Relaxed structures from a DFT study of the reaction O-H* + AlCl3 → O-AlCl2* + HCl (first ligand exchange) on hydroxylated monoclinic HfO2(-111), with 2.3 terminal OH and 2.3 bridging OH per nm²

They can include metastable forms, forms that only their symmetry keeps from distorting, and reference structures, such as a clean host or a free molecule. Many lattices were held, and may come from another functional. Learned potentials proposed many of the starting structures, and made any amorphous part.

A slab (1 Al, 3 Cl, 12 H, 36 Hf and 78 O atoms), relaxed in r2SCAN+rVV10 with the first 45 atoms held:
130
Lattice="11.8704 0 0 -4.9449 11.0328 0 0 0 27.5" pbc="T T F"
H 5.751 0.775 6.004
H 0.148 4.439 6
H 6.411 8.122 6.001
O 6.536 0.742 6.556
O 0.933 4.409 6.553
O 7.196 8.091 6.554
H 7.313 2.317 6.789
H 1.708 5.995 6.787
H -3.897 9.674 6.787
O 7.827 3.063 7.194
O 2.221 6.74 7.193
O -3.384 10.418 7.194
O 10.59 0.437 7.717
O 4.985 4.115 7.717
O -0.62 7.793 7.717
O 4.18 0.523 7.891
O -1.425 4.201 7.891
O 4.84 7.878 7.891
O 1.743 1.992 8.309
Hf 9.5 2.307 8.263
O 8.008 5.67 8.308
Hf 3.895 5.984 8.263
O 2.403 9.348 8.307
Hf -1.71 9.662 8.263
Hf 6.26 0.164 8.485
O 8.253 0.694 8.528
Hf 3.756 2.563 8.468
Hf 0.655 3.841 8.484
O 2.648 4.372 8.528
Hf -1.849 6.241 8.467
Hf 6.92 7.519 8.484
O -2.957 8.05 8.527
Hf 4.416 9.918 8.467
Hf 0.508 0.409 8.787
Hf 6.774 4.087 8.787
Hf 1.168 7.764 8.787
O 5.817 2.115 9.188
O 0.213 5.793 9.187
O 6.478 9.47 9.187
O -0.555 2.245 9.378
O 5.71 5.923 9.378
O 0.105 9.6 9.378
O 8.502 3.201 9.728
O 2.897 6.879 9.728
O -2.708 10.556 9.728
O 3.696 2.745 10.436
O -1.912 6.44 10.433
O 4.353 10.105 10.429
O 6.6 0.162 10.786
O 1.008 3.806 10.787
O 7.271 7.501 10.787
O 0.21 0.295 10.934
O 6.481 3.98 10.938
O 0.862 7.656 10.937
Hf 5.484 1.98 11.29
Hf -0.111 5.654 11.286
Hf 6.156 9.33 11.295
Hf -0.27 2.262 11.546
Hf 5.991 5.958 11.543
O -1.374 4.084 11.606
O 4.886 7.769 11.629
Hf 0.388 9.633 11.574
O 4.227 0.414 11.657
O 9.612 1.689 11.658
Hf 8.523 3.512 11.738
O 4.012 5.367 11.654
O -1.585 9.026 11.657
Hf 2.895 7.188 11.758
Hf -2.689 10.825 11.762
Hf 8.357 0.11 11.959
Hf 2.758 3.805 11.97
Hf -2.849 7.472 11.991
O 1.783 1.753 12.385
O 8.044 5.488 12.368
O 2.402 9.17 12.354
O 7.237 1.961 12.522
O 1.63 5.631 12.482
O -3.965 9.307 12.494
O 4.573 3.043 12.826
O -1.067 6.665 12.826
O 5.201 10.391 12.807
O -0.294 2.502 13.572
O 5.978 6.161 13.576
O 0.29 9.835 13.614
O 8.81 3.521 13.891
O 3.199 7.19 13.904
O 2.422 3.676 14.036
O -3.131 7.369 14.116
O -2.384 10.769 14.054
O 3.087 11.023 14.052
Hf 1.47 1.663 14.51
Hf 7.73 5.364 14.514
Hf 2.057 9.061 14.547
O 6.222 8.737 14.562
O 5.608 1.44 14.733
Hf 7.609 1.948 14.697
O -0.009 5.018 14.699
Hf 4.489 3.273 14.785
Hf 1.994 5.592 14.781
Hf -1.088 6.791 14.799
Hf -3.706 9.274 14.846
Hf 5.123 10.557 14.771
O 0.896 7.396 14.931
O 0.195 0.096 14.95
Hf -1.258 3.435 15.044
O 6.546 3.764 15.046
Hf 4.981 7.162 15.004
Hf -0.526 10.923 15.15
O 9.597 1.574 15.423
O 4.058 5.263 15.393
O 3.276 1.763 15.491
O 3.94 9.018 15.546
O -2.34 5.285 15.562
O -1.493 8.678 15.801
O 1.137 10.112 16.003
O 0.42 2.685 16.077
O 6.675 6.417 16.065
H 0.945 3.446 16.478
H 7.138 7.173 16.507
H 6.768 0.195 16.556
O 7.273 1.129 16.708
O 1.686 4.907 16.666
O 7.657 8.871 16.714
H 8.058 0.974 17.244
H 2.38 4.962 17.329
Al -1.02 8.742 17.531
H -3.742 8.803 17.559
Cl -1.213 10.923 17.753
Cl 0.796 7.815 18.095
Cl -2.433 7.858 18.885

A slab (1 Al, 3 Cl, 12 H, 36 Hf and 78 O atoms), relaxed in r2SCAN+rVV10 with the first 45 atoms held:
130
Lattice="11.8704 0 0 -4.9449 11.0328 0 0 0 27.5" pbc="T T F"
H 5.751 0.775 6.004
H 0.148 4.439 6
H 6.411 8.122 6.001
O 6.536 0.742 6.556
O 0.933 4.409 6.553
O 7.196 8.091 6.554
H 7.313 2.317 6.789
H 1.708 5.995 6.787
H -3.897 9.674 6.787
O 7.827 3.063 7.194
O 2.221 6.74 7.193
O -3.384 10.418 7.194
O 10.59 0.437 7.717
O 4.985 4.115 7.717
O -0.62 7.793 7.717
O 4.18 0.523 7.891
O -1.425 4.201 7.891
O 4.84 7.878 7.891
O 1.743 1.992 8.309
Hf 9.5 2.307 8.263
O 8.008 5.67 8.308
Hf 3.895 5.984 8.263
O 2.403 9.348 8.307
Hf -1.71 9.662 8.263
Hf 6.26 0.164 8.485
O 8.253 0.694 8.528
Hf 3.756 2.563 8.468
Hf 0.655 3.841 8.484
O 2.648 4.372 8.528
Hf -1.849 6.241 8.467
Hf 6.92 7.519 8.484
O -2.957 8.05 8.527
Hf 4.416 9.918 8.467
Hf 0.508 0.409 8.787
Hf 6.774 4.087 8.787
Hf 1.168 7.764 8.787
O 5.817 2.115 9.188
O 0.213 5.793 9.187
O 6.478 9.47 9.187
O -0.555 2.245 9.378
O 5.71 5.923 9.378
O 0.105 9.6 9.378
O 8.502 3.201 9.728
O 2.897 6.879 9.728
O -2.708 10.556 9.728
O 3.697 2.76 10.429
O -1.908 6.45 10.439
O 4.365 10.122 10.435
O 6.604 0.144 10.786
O 1.004 3.826 10.781
O 7.284 7.516 10.798
O 0.21 0.289 10.943
O 6.474 3.982 10.936
O 0.861 7.66 10.942
Hf 5.493 1.978 11.288
Hf -0.121 5.663 11.306
Hf 6.152 9.333 11.288
Hf -0.267 2.278 11.536
Hf 5.999 5.965 11.536
O 4.222 0.413 11.619
O -1.383 4.084 11.603
O 4.883 7.773 11.594
Hf 0.381 9.636 11.584
O 9.628 1.672 11.669
Hf 8.513 3.484 11.748
O 4.024 5.371 11.671
Hf 2.899 7.181 11.746
O -1.599 9.035 11.685
Hf -2.688 10.853 11.752
Hf 8.355 0.118 11.976
Hf 2.755 3.809 11.963
Hf -2.826 7.45 12.011
O 1.774 1.791 12.347
O 2.414 9.164 12.346
O 8.038 5.47 12.355
O 7.231 1.942 12.488
O 1.633 5.637 12.486
O -3.978 9.306 12.548
O 4.553 3.021 12.82
O 5.206 10.333 12.85
O -1.067 6.654 12.868
O -0.28 2.541 13.561
O 6.011 6.269 13.566
O 0.322 9.863 13.627
O 8.797 3.486 13.894
O 3.216 7.205 13.897
O -2.379 10.873 13.949
O 2.42 3.69 14.039
O -3.149 7.348 14.134
O 3.089 11.024 14.068
Hf 1.467 1.707 14.491
Hf 7.737 5.335 14.48
Hf 2.107 9.04 14.483
O 5.589 1.415 14.744
O -0.012 5.053 14.75
Hf -3.637 9.322 14.717
Hf 7.59 1.923 14.803
Hf 4.49 3.256 14.776
Hf 1.986 5.61 14.783
Hf 5.133 10.577 14.807
Hf -1.099 6.824 14.903
O 0.907 7.435 14.925
O 6.278 8.77 14.853
O 0.239 0.105 14.973
Hf -1.268 3.445 15.037
O 6.508 3.777 14.958
Hf 4.991 7.154 15.026
Hf -0.592 10.917 15.157
O 9.667 1.556 15.402
O 4.07 5.273 15.378
O 3.256 1.758 15.493
O 9.497 5.254 15.528
O 3.924 9.013 15.545
O -1.636 8.929 15.595
O 1.169 10.064 16.042
O 0.423 2.708 16.076
O 6.669 6.332 16.093
H 0.943 3.461 16.482
H 1.649 10.763 16.55
H 7.222 6.936 16.61
O 7.31 1.392 16.733
O 1.734 4.952 16.683
O -3.721 8.889 16.823
H 8.061 1.414 17.334
H 2.489 4.927 17.278
Cl -0.799 6.969 17.543
Al -2.014 8.836 17.484
H 7.469 9.068 17.483
Cl -1.17 10.901 17.705
Cl -2.73 8.692 19.542

A slab (1 Al, 3 Cl, 12 H, 36 Hf and 78 O atoms), relaxed in r2SCAN+rVV10 with the first 45 atoms held:
130
Lattice="11.8704 0 0 -4.9449 11.0328 0 0 0 27.5" pbc="T T F"
H 5.751 0.775 6.004
H 0.148 4.439 6
H 6.411 8.122 6.001
O 6.536 0.742 6.556
O 0.933 4.409 6.553
O 7.196 8.091 6.554
H 7.313 2.317 6.789
H 1.708 5.995 6.787
H -3.897 9.674 6.787
O 7.827 3.063 7.194
O 2.221 6.74 7.193
O -3.384 10.418 7.194
O 10.59 0.437 7.717
O 4.985 4.115 7.717
O -0.62 7.793 7.717
O 4.18 0.523 7.891
O -1.425 4.201 7.891
O 4.84 7.878 7.891
O 1.743 1.992 8.309
Hf 9.5 2.307 8.263
O 8.008 5.67 8.308
Hf 3.895 5.984 8.263
O 2.403 9.348 8.307
Hf -1.71 9.662 8.263
Hf 6.26 0.164 8.485
O 8.253 0.694 8.528
Hf 3.756 2.563 8.468
Hf 0.655 3.841 8.484
O 2.648 4.372 8.528
Hf -1.849 6.241 8.467
Hf 6.92 7.519 8.484
O -2.957 8.05 8.527
Hf 4.416 9.918 8.467
Hf 0.508 0.409 8.787
Hf 6.774 4.087 8.787
Hf 1.168 7.764 8.787
O 5.817 2.115 9.188
O 0.213 5.793 9.187
O 6.478 9.47 9.187
O -0.555 2.245 9.378
O 5.71 5.923 9.378
O 0.105 9.6 9.378
O 8.502 3.201 9.728
O 2.897 6.879 9.728
O -2.708 10.556 9.728
O 3.711 2.783 10.445
O -1.898 6.458 10.428
O 4.359 10.133 10.432
O 6.611 0.17 10.793
O 1.021 3.826 10.796
O 7.273 7.504 10.769
O 0.201 0.301 10.937
O 6.472 3.968 10.946
O 0.867 7.665 10.942
Hf 5.476 1.991 11.315
Hf -0.104 5.659 11.289
Hf 6.152 9.331 11.286
Hf -0.268 2.286 11.533
Hf 6 5.958 11.538
O 4.212 0.411 11.581
O -1.386 4.095 11.573
O 4.881 7.769 11.586
Hf 0.391 9.656 11.569
O 9.613 1.688 11.682
Hf 8.514 3.503 11.742
O 4.032 5.351 11.706
Hf 2.906 7.175 11.745
O -1.571 9.041 11.711
Hf -2.7 10.845 11.755
Hf 8.358 0.116 11.979
Hf 2.775 3.784 12.016
Hf -2.851 7.475 11.971
O 1.766 1.79 12.35
O 8.038 5.48 12.33
O 2.426 9.166 12.335
O 1.638 5.639 12.494
O -3.979 9.296 12.481
O 7.226 1.944 12.556
O -1.065 6.671 12.827
O 5.195 10.355 12.837
O 4.55 2.911 12.924
O -0.284 2.573 13.553
O 6.007 6.269 13.553
O 0.448 10.053 13.613
O 8.848 3.55 13.893
O 3.201 7.236 13.896
O -2.428 10.837 13.92
O 8.034 0.002 14.103
O 2.415 3.702 14.085
O -3.183 7.332 14.063
Hf 1.45 1.688 14.473
Hf 7.734 5.382 14.48
Hf 2.152 9.049 14.481
Hf 7.686 1.974 14.732
O -0.006 5.086 14.722
O 6.262 8.76 14.709
O 6.506 3.775 14.785
Hf 1.983 5.636 14.78
Hf -1.121 6.886 14.788
Hf -3.627 9.274 14.794
Hf 5.166 10.564 14.799
Hf 4.477 3.308 14.933
O 0.234 0.099 14.986
Hf -1.233 3.506 15.038
Hf 5.012 7.176 15.022
O 0.897 7.466 14.955
Hf -0.686 10.791 15.132
O 3.268 1.675 15.343
O -1.535 8.888 15.338
O 5.706 1.395 15.409
O 9.668 1.575 15.352
O 4.051 5.309 15.354
O -2.341 5.341 15.558
O 3.944 9.014 15.555
O 0.429 2.727 16.075
O 6.683 6.386 16.068
O 1.181 9.978 16.1
H 0.953 3.477 16.479
H 7.205 7.108 16.509
O 1.711 5.02 16.698
O -3.895 8.695 16.71
O 7.576 2.079 16.835
H 1.092 9.507 16.938
Al 5.947 1.356 17.274
H 2.476 4.942 17.277
H -3.16 8.758 17.329
H 8.318 1.858 17.406
Cl 3.911 0.024 17.633
Cl 4.848 3.277 17.608
Cl 6.77 0.397 19.029

A slab (1 Al, 3 Cl, 12 H, 36 Hf and 78 O atoms), relaxed in r2SCAN+rVV10 with the first 45 atoms held:
130
Lattice="11.8704 0 0 -4.9449 11.0328 0 0 0 27.5" pbc="T T F"
H 5.751 0.775 6.004
H 0.148 4.439 6
H 6.411 8.122 6.001
O 6.536 0.742 6.556
O 0.933 4.409 6.553
O 7.196 8.091 6.554
H 7.313 2.317 6.789
H 1.708 5.995 6.787
H -3.897 9.674 6.787
O 7.827 3.063 7.194
O 2.221 6.74 7.193
O -3.384 10.418 7.194
O 10.59 0.437 7.717
O 4.985 4.115 7.717
O -0.62 7.793 7.717
O 4.18 0.523 7.891
O -1.425 4.201 7.891
O 4.84 7.878 7.891
O 1.743 1.992 8.309
Hf 9.5 2.307 8.263
O 8.008 5.67 8.308
Hf 3.895 5.984 8.263
O 2.403 9.348 8.307
Hf -1.71 9.662 8.263
Hf 6.26 0.164 8.485
O 8.253 0.694 8.528
Hf 3.756 2.563 8.468
Hf 0.655 3.841 8.484
O 2.648 4.372 8.528
Hf -1.849 6.241 8.467
Hf 6.92 7.519 8.484
O -2.957 8.05 8.527
Hf 4.416 9.918 8.467
Hf 0.508 0.409 8.787
Hf 6.774 4.087 8.787
Hf 1.168 7.764 8.787
O 5.817 2.115 9.188
O 0.213 5.793 9.187
O 6.478 9.47 9.187
O -0.555 2.245 9.378
O 5.71 5.923 9.378
O 0.105 9.6 9.378
O 8.502 3.201 9.728
O 2.897 6.879 9.728
O -2.708 10.556 9.728
O 3.7 2.777 10.437
O -1.903 6.438 10.434
O 4.364 10.123 10.435
O 6.607 0.151 10.785
O 1.013 3.83 10.788
O 7.273 7.521 10.788
O 0.207 0.29 10.94
O 6.468 3.981 10.942
O 0.863 7.651 10.937
Hf 5.485 1.992 11.306
Hf -0.103 5.65 11.292
Hf 6.145 9.336 11.29
Hf -0.265 2.281 11.543
Hf 0.387 9.635 11.54
O 4.219 0.411 11.596
O -1.375 4.089 11.612
Hf 5.993 5.966 11.567
O 4.876 7.775 11.595
O 9.628 1.678 11.671
Hf 8.512 3.493 11.748
O 4.026 5.367 11.705
O -1.601 9.036 11.672
Hf -2.693 10.861 11.742
Hf 2.905 7.177 11.754
Hf 8.356 0.121 11.977
Hf 2.768 3.788 12.006
Hf -2.846 7.457 11.973
O 1.763 1.796 12.344
O 8.036 5.475 12.335
O 2.414 9.159 12.342
O 7.24 1.953 12.491
O 1.639 5.629 12.51
O -3.983 9.302 12.545
O -1.056 6.683 12.835
O 4.531 2.98 12.864
O 5.218 10.346 12.855
O -0.289 2.516 13.574
O 6.03 6.316 13.585
O 0.35 9.881 13.574
O 8.815 3.53 13.906
O 3.186 7.246 13.931
O -2.409 10.88 13.888
O 2.399 3.632 14.096
O -3.171 7.333 14.08
O 3.074 11.029 14.053
Hf 1.464 1.688 14.506
Hf 7.727 5.357 14.481
Hf 2.108 9.059 14.496
O 5.588 1.382 14.746
O -0.019 5.071 14.717
Hf -3.61 9.297 14.697
Hf 7.583 1.925 14.781
Hf 1.986 5.61 14.783
Hf -1.11 6.877 14.799
Hf 5.15 10.593 14.815
Hf 4.473 3.204 14.872
O 6.513 3.758 14.9
O 6.284 8.754 14.878
O 0.267 0.074 15.034
Hf -1.262 3.472 15.034
O 0.886 7.454 14.998
Hf -0.609 10.837 15.047
Hf 4.96 7.189 15.086
O 4.062 5.248 15.232
O 9.667 1.57 15.387
O -1.62 8.942 15.434
O 3.906 9.087 15.517
O 3.239 1.616 15.568
O -2.346 5.343 15.563
O 0.416 2.719 16.087
O 6.654 6.218 16.114
O 1.061 10.072 16.091
H 0.943 3.467 16.487
H 1.584 10.822 16.495
O 7.323 1.305 16.695
O 1.731 4.992 16.692
H 7.488 7.647 16.72
O 8.003 8.495 16.788
H 8.092 1.282 17.271
H 2.489 4.973 17.286
H -3.048 8.301 17.261
Cl 4.998 3.57 17.617
Al 5.996 5.511 17.58
Cl 4.422 7.05 17.778
Cl 7.446 5.578 19.104

A slab (1 Al, 3 Cl, 12 H, 36 Hf and 78 O atoms), relaxed in r2SCAN+rVV10 with the first 45 atoms held:
130
Lattice="11.8704 0 0 -4.9449 11.0328 0 0 0 27.5" pbc="T T F"
H 5.751 0.775 6.004
H 0.148 4.439 6
H 6.411 8.122 6.001
O 6.536 0.742 6.556
O 0.933 4.409 6.553
O 7.196 8.091 6.554
H 7.313 2.317 6.789
H 1.708 5.995 6.787
H -3.897 9.674 6.787
O 7.827 3.063 7.194
O 2.221 6.74 7.193
O -3.384 10.418 7.194
O 10.59 0.437 7.717
O 4.985 4.115 7.717
O -0.62 7.793 7.717
O 4.18 0.523 7.891
O -1.425 4.201 7.891
O 4.84 7.878 7.891
O 1.743 1.992 8.309
Hf 9.5 2.307 8.263
O 8.008 5.67 8.308
Hf 3.895 5.984 8.263
O 2.403 9.348 8.307
Hf -1.71 9.662 8.263
Hf 6.26 0.164 8.485
O 8.253 0.694 8.528
Hf 3.756 2.563 8.468
Hf 0.655 3.841 8.484
O 2.648 4.372 8.528
Hf -1.849 6.241 8.467
Hf 6.92 7.519 8.484
O -2.957 8.05 8.527
Hf 4.416 9.918 8.467
Hf 0.508 0.409 8.787
Hf 6.774 4.087 8.787
Hf 1.168 7.764 8.787
O 5.817 2.115 9.188
O 0.213 5.793 9.187
O 6.478 9.47 9.187
O -0.555 2.245 9.378
O 5.71 5.923 9.378
O 0.105 9.6 9.378
O 8.502 3.201 9.728
O 2.897 6.879 9.728
O -2.708 10.556 9.728
O 3.703 2.773 10.44
O -1.902 6.449 10.432
O 4.363 10.128 10.433
O 6.609 0.17 10.791
O 1.012 3.823 10.792
O 7.275 7.507 10.777
O 0.203 0.299 10.937
O 6.474 3.971 10.945
O 0.863 7.657 10.94
Hf 5.477 1.988 11.307
Hf -0.108 5.658 11.291
Hf 6.155 9.333 11.291
Hf -0.27 2.28 11.541
Hf 6 5.958 11.538
O 4.215 0.414 11.595
O -1.382 4.091 11.6
O 4.883 7.769 11.595
Hf 0.387 9.649 11.561
O 9.612 1.685 11.668
Hf 8.515 3.501 11.747
O 4.027 5.354 11.686
Hf 2.907 7.169 11.74
O -1.58 9.04 11.691
Hf -2.699 10.847 11.758
Hf 8.36 0.116 11.975
Hf 2.767 3.786 12.004
Hf -2.849 7.476 11.979
O 8.042 5.479 12.34
O 2.428 9.161 12.317
O 1.757 1.79 12.357
O 7.227 1.948 12.547
O 1.636 5.627 12.498
O -3.975 9.304 12.498
O -1.059 6.681 12.835
O 5.203 10.361 12.84
O 4.54 2.959 12.886
O -0.316 2.519 13.575
O 6.008 6.251 13.555
O 0.41 9.974 13.597
O 8.82 3.528 13.9
O 3.196 7.224 13.887
O -2.402 10.858 13.935
O 2.406 3.665 14.085
O -3.172 7.342 14.076
O 3.089 11.018 14.083
Hf 1.451 1.681 14.496
Hf 7.735 5.375 14.49
Hf 2.151 9.027 14.452
Hf 7.59 1.948 14.733
O -0.023 5.066 14.725
O 6.261 8.761 14.722
Hf 1.98 5.613 14.779
Hf -1.115 6.887 14.799
Hf -3.617 9.283 14.804
Hf 5.155 10.562 14.806
Hf 4.468 3.241 14.887
O 6.517 3.782 14.894
O 0.229 0.096 15.003
O 5.621 1.406 14.966
Hf -1.263 3.48 15.042
Hf 5.008 7.161 15.016
O 0.903 7.438 14.965
Hf -0.624 10.829 15.128
O 4.044 5.29 15.332
O 9.587 1.575 15.448
O -1.536 8.907 15.411
O 3.224 1.667 15.493
O -2.348 5.338 15.565
O 3.936 9.006 15.551
O 1.166 9.949 16.04
O 0.404 2.717 16.087
O 6.677 6.393 16.074
H 0.928 3.467 16.486
H 7.193 7.133 16.497
O 1.704 5.009 16.702
O 7.957 8.693 16.724
O 7.345 1.64 16.897
H 1.063 9.476 16.871
H 8.204 1.513 17.321
H 2.478 4.927 17.268
H -3.148 8.681 17.307
Cl 4.893 3.481 17.624
Cl 4.326 0.139 17.878
Al 5.947 1.633 18.004
Cl 6.77 1.48 19.932

A slab (1 Al, 3 Cl, 12 H, 36 Hf and 78 O atoms), relaxed in r2SCAN+rVV10 with the first 45 atoms held:
130
Lattice="11.8704 0 0 -4.9449 11.0328 0 0 0 27.5" pbc="T T F"
H 5.751 0.775 6.004
H 0.148 4.439 6
H 6.411 8.122 6.001
O 6.536 0.742 6.556
O 0.933 4.409 6.553
O 7.196 8.091 6.554
H 7.313 2.317 6.789
H 1.708 5.995 6.787
H -3.897 9.674 6.787
O 7.827 3.063 7.194
O 2.221 6.74 7.193
O -3.384 10.418 7.194
O 10.59 0.437 7.717
O 4.985 4.115 7.717
O -0.62 7.793 7.717
O 4.18 0.523 7.891
O -1.425 4.201 7.891
O 4.84 7.878 7.891
O 1.743 1.992 8.309
Hf 9.5 2.307 8.263
O 8.008 5.67 8.308
Hf 3.895 5.984 8.263
O 2.403 9.348 8.307
Hf -1.71 9.662 8.263
Hf 6.26 0.164 8.485
O 8.253 0.694 8.528
Hf 3.756 2.563 8.468
Hf 0.655 3.841 8.484
O 2.648 4.372 8.528
Hf -1.849 6.241 8.467
Hf 6.92 7.519 8.484
O -2.957 8.05 8.527
Hf 4.416 9.918 8.467
Hf 0.508 0.409 8.787
Hf 6.774 4.087 8.787
Hf 1.168 7.764 8.787
O 5.817 2.115 9.188
O 0.213 5.793 9.187
O 6.478 9.47 9.187
O -0.555 2.245 9.378
O 5.71 5.923 9.378
O 0.105 9.6 9.378
O 8.502 3.201 9.728
O 2.897 6.879 9.728
O -2.708 10.556 9.728
O 3.705 2.768 10.434
O -1.906 6.441 10.429
O 4.358 10.131 10.439
O 6.625 0.159 10.794
O 0.999 3.821 10.787
O 7.27 7.504 10.78
O 0.201 0.305 10.942
O 6.475 3.967 10.944
O 0.87 7.66 10.935
Hf 5.493 1.977 11.288
Hf -0.112 5.655 11.287
Hf 6.142 9.342 11.308
Hf 5.999 5.956 11.535
Hf 0.395 9.645 11.532
O 4.221 0.417 11.59
Hf -0.279 2.282 11.585
O -1.383 4.092 11.618
O 4.881 7.762 11.601
O 9.614 1.68 11.686
O 4.023 5.351 11.674
Hf 2.907 7.162 11.747
O -1.579 9.049 11.676
Hf -2.707 10.858 11.745
Hf 8.521 3.495 11.755
Hf 8.385 0.098 12.012
Hf 2.75 3.795 11.977
Hf -2.849 7.487 11.963
O 1.755 1.807 12.347
O 8.041 5.47 12.346
O 2.434 9.148 12.355
O 7.233 1.947 12.543
O 1.624 5.621 12.49
O -3.972 9.314 12.487
O 4.541 2.97 12.849
O -1.046 6.702 12.822
O 5.197 10.332 12.872
O -0.335 2.515 13.627
O 5.988 6.228 13.556
O 0.42 9.966 13.562
O 3.182 7.17 13.895
O -2.389 10.874 13.898
O 8.833 3.517 13.951
O -3.179 7.37 14.04
O 2.429 3.672 14.069
O 3.115 11.023 14.139
Hf 1.445 1.686 14.484
Hf 7.731 5.383 14.487
Hf 2.141 9.022 14.476
Hf 7.573 1.963 14.731
Hf 4.474 3.22 14.805
O -0.014 5.098 14.754
Hf 1.987 5.602 14.808
Hf -1.115 6.929 14.777
O 6.253 8.732 14.752
Hf -3.624 9.286 14.788
O 0.247 0.08 14.923
O 5.621 1.405 14.858
O 6.495 3.787 14.937
Hf 5.164 10.506 14.912
Hf 4.999 7.124 15.035
O 0.909 7.462 15.004
Hf -0.621 10.836 15.014
Hf -1.255 3.559 15.162
O 4.062 5.235 15.396
O -1.536 8.948 15.4
O 3.261 1.658 15.543
O -2.35 5.435 15.494
O 3.894 8.924 15.53
O 9.589 1.58 15.592
O 0.514 2.71 16.041
O 6.685 6.381 16.073
O 1.031 10.002 16.109
H 7.204 7.133 16.483
H 0.991 3.405 16.553
O 1.715 5.079 16.743
O 7.99 8.626 16.688
O 7.512 1.648 16.814
H 0.859 9.347 16.796
H 2.481 5.073 17.325
H -3.125 8.599 17.282
H 6.769 1.542 17.414
Al 9.187 1.491 17.489
Cl 5.466 10.651 17.536
Cl 10.071 3.543 17.718
Cl 8.488 1.298 19.543

A slab (1 Al, 2 Cl, 11 H, 36 Hf and 78 O atoms), relaxed in r2SCAN+rVV10 with the first 45 atoms held:
128
Lattice="11.8704 0 0 -4.9449 11.0328 0 0 0 27.5" pbc="T T F"
H 5.751 0.775 6.004
H 0.148 4.439 6
H 6.411 8.122 6.001
O 6.536 0.742 6.556
O 0.933 4.409 6.553
O 7.196 8.091 6.554
H 7.313 2.317 6.789
H 1.708 5.995 6.787
H -3.897 9.674 6.787
O 7.827 3.063 7.194
O 2.221 6.74 7.193
O -3.384 10.418 7.194
O 10.59 0.437 7.717
O 4.985 4.115 7.717
O -0.62 7.793 7.717
O 4.18 0.523 7.891
O -1.425 4.201 7.891
O 4.84 7.878 7.891
O 1.743 1.992 8.309
Hf 9.5 2.307 8.263
O 8.008 5.67 8.308
Hf 3.895 5.984 8.263
O 2.403 9.348 8.307
Hf -1.71 9.662 8.263
Hf 6.26 0.164 8.485
O 8.253 0.694 8.528
Hf 3.756 2.563 8.468
Hf 0.655 3.841 8.484
O 2.648 4.372 8.528
Hf -1.849 6.241 8.467
Hf 6.92 7.519 8.484
O -2.957 8.05 8.527
Hf 4.416 9.918 8.467
Hf 0.508 0.409 8.787
Hf 6.774 4.087 8.787
Hf 1.168 7.764 8.787
O 5.817 2.115 9.188
O 0.213 5.793 9.187
O 6.478 9.47 9.187
O -0.555 2.245 9.378
O 5.71 5.923 9.378
O 0.105 9.6 9.378
O 8.502 3.201 9.728
O 2.897 6.879 9.728
O -2.708 10.556 9.728
O 3.703 2.766 10.437
O -1.907 6.446 10.433
O 4.361 10.118 10.434
O 6.613 0.164 10.79
O 1.005 3.823 10.785
O 7.271 7.505 10.781
O 0.204 0.297 10.937
O 6.474 3.971 10.941
O 0.863 7.657 10.939
Hf 5.486 1.98 11.293
Hf -0.113 5.66 11.292
Hf 6.156 9.331 11.292
Hf -0.273 2.276 11.54
Hf 5.996 5.956 11.544
O 4.22 0.416 11.602
O -1.383 4.091 11.608
O 4.888 7.766 11.618
Hf 0.388 9.642 11.564
O 9.611 1.685 11.67
Hf 8.514 3.503 11.746
O 4.021 5.356 11.672
O -1.583 9.039 11.684
Hf 2.905 7.173 11.75
Hf -2.696 10.848 11.758
Hf 8.363 0.109 11.979
Hf 2.753 3.797 11.982
Hf -2.851 7.473 11.984
O 8.032 5.477 12.349
O 2.426 9.156 12.338
O 1.761 1.793 12.35
O 7.228 1.951 12.543
O 1.631 5.63 12.488
O -3.971 9.304 12.5
O -1.065 6.682 12.836
O 5.212 10.365 12.837
O 4.555 2.993 12.854
O -0.307 2.517 13.57
O 5.982 6.197 13.576
O 0.381 9.937 13.592
O 8.799 3.53 13.904
O 3.2 7.192 13.909
O -2.402 10.872 13.94
O 2.413 3.672 14.06
O -3.185 7.331 14.08
O 3.101 11.02 14.077
Hf 1.455 1.682 14.494
Hf 7.731 5.368 14.508
Hf 2.118 9.032 14.491
Hf 7.592 1.94 14.733
O -0.02 5.061 14.715
O 6.253 8.744 14.713
Hf 4.484 3.224 14.815
Hf 1.98 5.601 14.79
Hf -1.116 6.885 14.803
Hf -3.618 9.281 14.801
Hf 5.156 10.554 14.802
O 5.617 1.401 14.87
O 0.231 0.092 14.998
Hf -1.262 3.476 15.034
O 6.524 3.765 15.017
Hf 5 7.148 15.033
O 0.894 7.428 14.956
Hf -0.613 10.819 15.131
O 9.61 1.587 15.432
O 4.053 5.243 15.4
O -1.549 8.905 15.396
O 3.239 1.703 15.498
O 3.932 9.011 15.549
O -2.345 5.332 15.567
O 1.162 9.986 16.036
O 0.406 2.716 16.082
O 6.684 6.399 16.087
H 0.925 3.465 16.489
H 7.196 7.15 16.498
O 1.677 5.008 16.71
O 7.951 8.698 16.721
O 7.401 1.336 16.851
H 8.278 1.416 17.251
H 2.441 4.983 17.294
H -3.157 8.694 17.308
Al 1.562 10.925 17.432
Cl 4.425 0.372 17.897
Cl 2.686 10.084 18.993
